Relaxed structures: P42/mnm MgF2(100) on P63/mmc GaS(0001)

4 cells of MgF2(100) on 5 of GaS(0001), with [001] along [1-100]; the film is strained by +2.4% and −2.5% in the plane and +0.6% along its normal. The learned potential PET-MAD placed the film on the substrate, for up to three pairs of terminations. DFT then relaxed up to 6 Å on each side of the interface, with the rest of the substrate held and the rest of the film rigid, and the same atoms of each slab alone.

The interface (64 F, 30 Ga, 32 Mg and 30 S atoms), relaxed in r2SCAN+rVV10:
156
Lattice="0 6.198 0 -8.946 -3.099 0 0 0 56" pbc="T T F"
S -5.367 -1.03 7.584
S -7.157 2.069 7.584
S -3.578 2.069 7.584
S 0 2.069 7.584
S -1.789 5.168 7.584
Ga -7.157 -2.063 8.665
Ga -5.368 1.036 8.665
Ga -1.789 1.036 8.665
Ga -3.579 4.135 8.665
Ga 0 4.135 8.665
Ga -7.155 -2.067 11.11
Ga -8.944 1.032 11.11
Ga -5.366 1.032 11.11
Ga -1.787 1.032 11.11
Ga -3.576 4.131 11.11
S -5.368 -1.033 12.186
S -7.157 2.066 12.186
S -3.578 2.066 12.186
S 0 2.066 12.186
S -1.789 5.165 12.186
S -7.157 -2.066 15.338
S -5.368 1.033 15.338
S -1.789 1.033 15.338
S -3.578 4.132 15.338
S 0 4.132 15.338
Ga -5.368 -1.033 16.411
Ga -7.157 2.066 16.411
Ga -3.578 2.066 16.411
Ga 0 2.066 16.411
Ga -1.789 5.165 16.411
Ga -5.368 -1.033 18.848
Ga -7.157 2.066 18.848
Ga -3.578 2.066 18.848
Ga 0 2.066 18.848
Ga -1.789 5.165 18.848
S -7.157 -2.066 19.922
S -5.368 1.033 19.922
S -1.789 1.033 19.922
S -3.578 4.132 19.922
S 0 4.132 19.922
S -5.368 -1.033 23.073
S -7.157 2.066 23.073
S -3.578 2.066 23.073
S 0 2.066 23.073
S -1.789 5.165 23.073
Ga -7.155 -2.071 24.14
Ga -1.789 1.027 24.138
Ga -5.369 1.034 24.151
Ga -3.578 4.135 24.15
Ga -0.001 4.138 24.155
Ga -7.153 -2.076 26.571
Ga -5.367 1.023 26.595
Ga -1.786 1.015 26.568
Ga -3.581 4.135 26.593
Ga -0.003 4.135 26.603
S -3.56 2.06 27.636
S -0.001 2.057 27.619
S -5.383 -1.04 27.66
S -7.148 2.066 27.676
S -1.799 5.165 27.686
F -8.732 -2.593 30.275
F -8.733 0.517 30.276
F -4.263 0.502 30.276
F -4.262 3.62 30.276
Mg -8.06 -1.038 31.182
Mg -3.575 -1.038 31.187
Mg -8.045 2.061 31.177
Mg -3.587 2.061 31.171
F -6.976 0.508 31.991
F -2.503 0.515 31.989
F -6.976 3.613 31.991
F -2.503 3.606 31.989
F -4.792 -1.039 32.69
F -4.799 2.06 32.68
F -0.324 2.06 32.686
F -0.322 5.159 32.682
Mg -5.75 0.51 33.52
Mg -1.278 0.51 33.519
Mg -5.75 3.61 33.52
Mg -1.278 3.61 33.519
F -6.681 -1.039 34.386
F -6.681 2.06 34.385
F -2.208 2.06 34.386
F -2.209 5.159 34.384
F -8.911 -2.589 34.973
F -8.911 0.511 34.973
F -4.438 0.511 34.973
F -4.438 3.609 34.973
Mg -7.994 -1.038 35.85
Mg -3.521 -1.038 35.85
Mg -7.994 2.061 35.85
Mg -3.521 2.061 35.85
F -7.101 0.508 36.741
F -2.628 0.508 36.741
F -7.101 3.607 36.741
F -2.628 3.607 36.741
F -4.867 -1.041 37.262
F -4.867 2.058 37.262
F -0.394 2.058 37.262
F -0.394 5.157 37.262
Mg -5.758 0.511 38.155
Mg -1.285 0.511 38.155
Mg -5.758 3.61 38.155
Mg -1.285 3.61 38.155
F -6.649 -1.037 39.049
F -6.649 2.062 39.049
F -2.176 2.062 39.049
F -2.176 5.161 39.049
F -8.889 -2.585 39.572
F -8.889 0.514 39.572
F -4.415 0.514 39.572
F -4.415 3.613 39.572
Mg -7.994 -1.038 40.463
Mg -3.521 -1.038 40.463
Mg -7.994 2.061 40.463
Mg -3.521 2.061 40.463
F -7.101 0.508 41.354
F -2.628 0.508 41.354
F -7.101 3.607 41.354
F -2.628 3.607 41.354
F -4.867 -1.041 41.875
F -4.867 2.058 41.875
F -0.394 2.058 41.875
F -0.394 5.157 41.875
Mg -5.758 0.511 42.768
Mg -1.285 0.511 42.768
Mg -5.758 3.61 42.768
Mg -1.285 3.61 42.768
F -6.67 -1.04 43.649
F -6.67 2.059 43.649
F -2.197 2.059 43.649
F -2.197 5.158 43.649
F -8.912 -2.589 44.218
F -8.912 0.51 44.218
F -4.439 0.51 44.218
F -4.439 3.609 44.218
Mg -7.992 -1.04 45.092
Mg -3.519 -1.04 45.092
Mg -7.992 2.059 45.092
Mg -3.519 2.059 45.092
F -7.046 0.509 45.948
F -2.574 0.509 45.948
F -7.046 3.608 45.948
F -2.574 3.608 45.948
F -4.754 -1.039 46.61
F -4.754 2.06 46.61
F -0.281 2.06 46.61
F -0.281 5.159 46.61
Mg -5.819 0.509 47.448
Mg -1.346 0.509 47.448
Mg -5.819 3.608 47.448
Mg -1.346 3.608 47.448
F -6.437 -1.041 48.397
F -6.437 2.058 48.397
F -1.964 2.058 48.397
F -1.964 5.157 48.397

The strained slab of P42/mnm MgF2(100) alone (64 F and 32 Mg atoms), relaxed in r2SCAN+rVV10:
96
Lattice="0 6.198 0 -8.946 -3.099 0 0 0 32" pbc="T T F"
F -8.688 -2.591 6.929
F -8.688 0.508 6.929
F -4.215 0.508 6.929
F -4.215 3.607 6.929
Mg -8.057 -1.042 7.86
Mg -3.584 -1.042 7.86
Mg -8.057 2.057 7.86
Mg -3.584 2.057 7.86
F -6.99 0.508 8.696
F -2.517 0.508 8.696
F -6.99 3.607 8.696
F -2.517 3.607 8.696
F -4.808 -1.042 9.36
F -4.808 2.057 9.36
F -0.335 2.057 9.36
F -0.335 5.156 9.36
Mg -5.754 0.508 10.211
Mg -1.281 0.508 10.211
Mg -5.754 3.607 10.211
Mg -1.281 3.607 10.211
F -6.674 -1.042 11.087
F -6.674 2.057 11.087
F -2.201 2.057 11.087
F -2.201 5.156 11.087
F -8.91 -2.591 11.662
F -8.91 0.508 11.662
F -4.437 0.508 11.662
F -4.437 3.607 11.662
Mg -7.995 -1.041 12.541
Mg -3.522 -1.041 12.541
Mg -7.995 2.058 12.541
Mg -3.522 2.058 12.541
F -7.103 0.505 13.432
F -2.63 0.505 13.432
F -7.103 3.604 13.432
F -2.63 3.604 13.432
F -4.869 -1.044 13.953
F -4.869 2.055 13.953
F -0.396 2.055 13.953
F -0.396 5.154 13.953
Mg -5.759 0.509 14.846
Mg -1.286 0.509 14.846
Mg -5.759 3.608 14.846
Mg -1.286 3.608 14.846
F -6.65 -1.039 15.74
F -6.65 2.06 15.74
F -2.177 2.06 15.74
F -2.177 5.159 15.74
F -8.89 -2.587 16.263
F -8.89 0.512 16.263
F -4.417 0.512 16.263
F -4.417 3.611 16.263
Mg -7.995 -1.041 17.154
Mg -3.522 -1.041 17.154
Mg -7.995 2.058 17.154
Mg -3.522 2.058 17.154
F -7.103 0.505 18.045
F -2.63 0.505 18.045
F -7.103 3.604 18.045
F -2.63 3.604 18.045
F -4.869 -1.044 18.566
F -4.869 2.055 18.566
F -0.396 2.055 18.566
F -0.396 5.154 18.566
Mg -5.759 0.509 19.459
Mg -1.286 0.509 19.459
Mg -5.759 3.608 19.459
Mg -1.286 3.608 19.459
F -6.671 -1.042 20.34
F -6.671 2.057 20.34
F -2.198 2.057 20.34
F -2.198 5.156 20.34
F -8.913 -2.592 20.909
F -8.913 0.507 20.909
F -4.44 0.507 20.909
F -4.44 3.606 20.909
Mg -7.994 -1.042 21.783
Mg -3.521 -1.042 21.783
Mg -7.994 2.057 21.783
Mg -3.521 2.057 21.783
F -7.048 0.507 22.639
F -2.575 0.507 22.639
F -7.048 3.606 22.639
F -2.575 3.606 22.639
F -4.755 -1.041 23.301
F -4.755 2.058 23.301
F -0.282 2.058 23.301
F -0.282 5.157 23.301
Mg -5.821 0.507 24.139
Mg -1.348 0.507 24.139
Mg -5.821 3.606 24.139
Mg -1.348 3.606 24.139
F -6.439 -1.044 25.088
F -6.439 2.055 25.088
F -1.966 2.055 25.088
F -1.966 5.154 25.088
